Relaxed structures: P42/mnm ZnF2(101) on P21212 As2SO6(001)

2 cells of ZnF2(101) on 1 of As2SO6(001), with [010] along [100]; the film is strained by +1.9% and −1.5% in the plane and −0.1% along its normal. The learned potential PET-MAD placed the film on the substrate, for up to three pairs of terminations. DFT then relaxed up to 6 Å on each side of the interface, with the rest of the substrate held and the rest of the film rigid, and the same atoms of each slab alone.

The interface (16 As, 56 F, 48 O, 8 S and 28 Zn atoms), relaxed in r2SCAN+rVV10:
156
Lattice="4.6138 0 0 0 11.4766 0 0 0 50.4" pbc="T T F"
O 2.846 4.641 7.192
O 1.692 6.801 7.185
S 2.292 5.737 7.942
As 3.345 2.289 7.979
As 1.267 9.22 7.978
O 0.397 2.791 8.243
O 4.209 8.739 8.24
O 3.558 0.543 8.8
O 1.085 10.937 8.83
O 1.244 5.235 8.948
O 3.41 6.267 8.853
O 2.7 2.986 9.489
O 1.915 8.481 9.466
As 3.581 7.932 9.73
S 0.002 0.009 9.759
As 1.04 3.545 9.755
O 0.572 1.081 10.55
O 4.017 10.431 10.544
O 2.887 4.669 11.858
O 1.727 6.805 11.854
S 2.307 5.738 12.635
As 3.384 2.21 12.701
As 1.23 9.267 12.701
O 0.434 2.746 12.98
O 4.18 8.73 12.98
O 3.538 0.527 13.601
O 1.231 5.212 13.573
O 3.383 6.265 13.573
O 1.076 10.95 13.601
O 2.741 2.992 14.194
O 1.873 8.485 14.194
S 0 0 14.539
As 1.077 3.529 14.472
As 3.537 7.948 14.472
O 0.577 1.068 15.318
O 4.036 10.409 15.318
O 2.884 4.671 16.52
O 1.729 6.806 16.52
S 2.307 5.738 17.3
As 3.384 2.21 17.366
As 1.23 9.267 17.366
O 0.434 2.746 17.645
O 4.18 8.73 17.645
O 1.231 5.212 18.238
O 3.383 6.265 18.238
O 3.538 0.527 18.266
O 1.076 10.95 18.266
O 2.741 2.992 18.858
O 1.873 8.485 18.858
As 1.077 3.529 19.137
As 3.537 7.948 19.137
S 0 0 19.203
O 0.582 1.068 19.99
O 4.033 10.407 19.99
O 2.88 4.644 21.193
O 1.722 6.797 21.175
S 2.325 5.739 21.956
As 1.231 9.308 22.11
As 3.395 2.146 22.172
O 0.426 2.725 22.394
O 4.183 8.814 22.398
O 1.273 5.239 22.948
O 3.432 6.289 22.854
O 1.148 11.025 23.031
O 3.57 0.502 23.214
O 1.876 8.438 23.54
O 2.741 3.035 23.578
As 3.539 7.928 23.833
As 1.082 3.568 23.855
S 0.123 0.02 24.05
O 0.674 1.136 24.803
O 4.327 10.353 24.849
F 2.634 6.048 26.02
F 2.207 3.266 26.199
F 2.308 8.879 26.161
F 2.779 0.439 26.299
Zn 3.562 10.244 26.85
Zn 1.35 1.59 26.859
Zn 3.454 4.522 26.958
Zn 1.474 7.356 26.956
F 4.511 2.819 27.585
F 0.385 5.659 27.566
F 4.571 8.479 27.597
F 0.437 11.359 27.657
F 2.179 1.511 28.748
F 2.3 7.129 28.737
F 2.731 10.038 28.708
F 2.707 4.348 28.782
Zn 3.65 2.639 29.443
Zn 1.276 5.531 29.478
Zn 3.665 8.432 29.455
Zn 1.342 11.285 29.455
F 4.548 1.016 30.259
F 0.381 3.9 30.254
F 4.576 6.791 30.256
F 0.419 9.634 30.257
F 2.695 2.563 31.266
F 2.267 5.435 31.268
F 2.695 8.302 31.266
F 2.267 11.173 31.268
Zn 3.635 0.93 32.064
Zn 1.328 3.8 32.065
Zn 3.635 6.669 32.064
Zn 1.328 9.539 32.065
F 0.388 2.166 32.863
F 4.574 5.037 32.862
F 0.388 7.905 32.863
F 4.574 10.775 32.862
F 2.695 0.79 33.866
F 2.267 3.661 33.868
F 2.695 6.528 33.866
F 2.267 9.4 33.868
Zn 1.328 2.027 34.664
Zn 3.635 4.895 34.663
Zn 1.328 7.765 34.664
Zn 3.635 10.633 34.663
F 0.388 0.393 35.463
F 4.574 3.264 35.462
F 0.388 6.131 35.463
F 4.574 9.002 35.462
F 2.267 1.888 36.468
F 2.695 4.755 36.466
F 2.267 7.626 36.468
F 2.695 10.493 36.466
Zn 1.328 0.253 37.264
Zn 3.635 3.122 37.263
Zn 1.328 5.992 37.264
Zn 3.635 8.86 37.263
F 4.574 1.49 38.062
F 0.388 4.358 38.063
F 4.574 7.228 38.062
F 0.388 10.096 38.063
F 2.266 0.145 39.066
F 2.697 3.016 39.064
F 2.266 5.884 39.066
F 2.697 8.754 39.064
Zn 3.597 1.394 39.872
Zn 1.366 4.261 39.872
Zn 3.597 7.132 39.872
Zn 1.366 9.999 39.872
F 0.391 2.629 40.581
F 4.573 5.498 40.578
F 0.391 8.367 40.581
F 4.573 11.236 40.578
F 2.693 1.262 41.724
F 2.275 4.13 41.723
F 2.693 7 41.724
F 2.275 9.868 41.723
Zn 1.177 2.431 42.412
Zn 3.791 5.3 42.409
Zn 1.177 8.169 42.412
Zn 3.791 11.039 42.409
F 0.366 0.869 43.205
F 4.6 3.738 43.206
F 0.366 6.607 43.205
F 4.6 9.477 43.206

The strained slab of P42/mnm ZnF2(101) alone (56 F and 28 Zn atoms), relaxed in r2SCAN+rVV10:
84
Lattice="4.6138 0 0 0 11.4766 0 0 0 30.24" pbc="T T F"
F 2.67 0.324 6.579
F 2.289 3.193 6.581
F 2.67 6.063 6.577
F 2.289 8.93 6.579
Zn 1.481 1.629 7.376
Zn 3.479 4.5 7.374
Zn 1.48 7.367 7.376
Zn 3.479 10.238 7.374
F 4.576 2.793 8.06
F 0.388 5.659 8.061
F 4.576 8.532 8.061
F 0.388 11.397 8.059
F 2.265 1.426 9.205
F 2.7 4.297 9.207
F 2.264 7.165 9.205
F 2.701 10.037 9.207
Zn 3.672 2.661 9.912
Zn 1.292 5.531 9.914
Zn 3.671 8.4 9.912
Zn 1.292 11.269 9.914
F 4.571 1.037 10.717
F 0.395 3.905 10.717
F 4.572 6.776 10.717
F 0.393 9.644 10.718
F 2.696 2.562 11.722
F 2.267 5.434 11.724
F 2.696 8.301 11.722
F 2.267 11.172 11.724
Zn 3.635 0.93 12.52
Zn 1.329 3.8 12.521
Zn 3.635 6.668 12.52
Zn 1.329 9.538 12.521
F 0.388 2.166 13.32
F 4.575 5.036 13.319
F 0.388 7.904 13.32
F 4.575 10.775 13.319
F 2.696 0.789 14.322
F 2.267 3.661 14.324
F 2.696 6.527 14.322
F 2.267 9.399 14.324
Zn 1.329 2.026 15.121
Zn 3.635 4.894 15.12
Zn 1.329 7.764 15.121
Zn 3.635 10.633 15.12
F 0.388 0.392 15.919
F 4.575 3.263 15.918
F 0.388 6.13 15.919
F 4.575 9.001 15.918
F 2.267 1.887 16.924
F 2.696 4.754 16.922
F 2.267 7.625 16.924
F 2.696 10.492 16.922
Zn 1.329 0.253 17.721
Zn 3.635 3.121 17.72
Zn 1.329 5.991 17.721
Zn 3.635 8.859 17.72
F 4.575 1.489 18.518
F 0.388 4.357 18.519
F 4.575 7.228 18.518
F 0.388 10.095 18.519
F 2.267 0.145 19.522
F 2.698 3.015 19.521
F 2.267 5.883 19.522
F 2.698 8.754 19.521
Zn 3.598 1.393 20.328
Zn 1.366 4.26 20.328
Zn 3.598 7.132 20.328
Zn 1.366 9.998 20.328
F 0.392 2.628 21.038
F 4.574 5.497 21.034
F 0.392 8.367 21.038
F 4.574 11.236 21.034
F 2.694 1.262 22.18
F 2.275 4.129 22.18
F 2.694 7 22.18
F 2.275 9.867 22.18
Zn 1.177 2.43 22.868
Zn 3.791 5.3 22.866
Zn 1.177 8.169 22.868
Zn 3.791 11.038 22.866
F 0.366 0.868 23.662
F 4.601 3.738 23.663
F 0.366 6.607 23.662
F 4.601 9.476 23.663
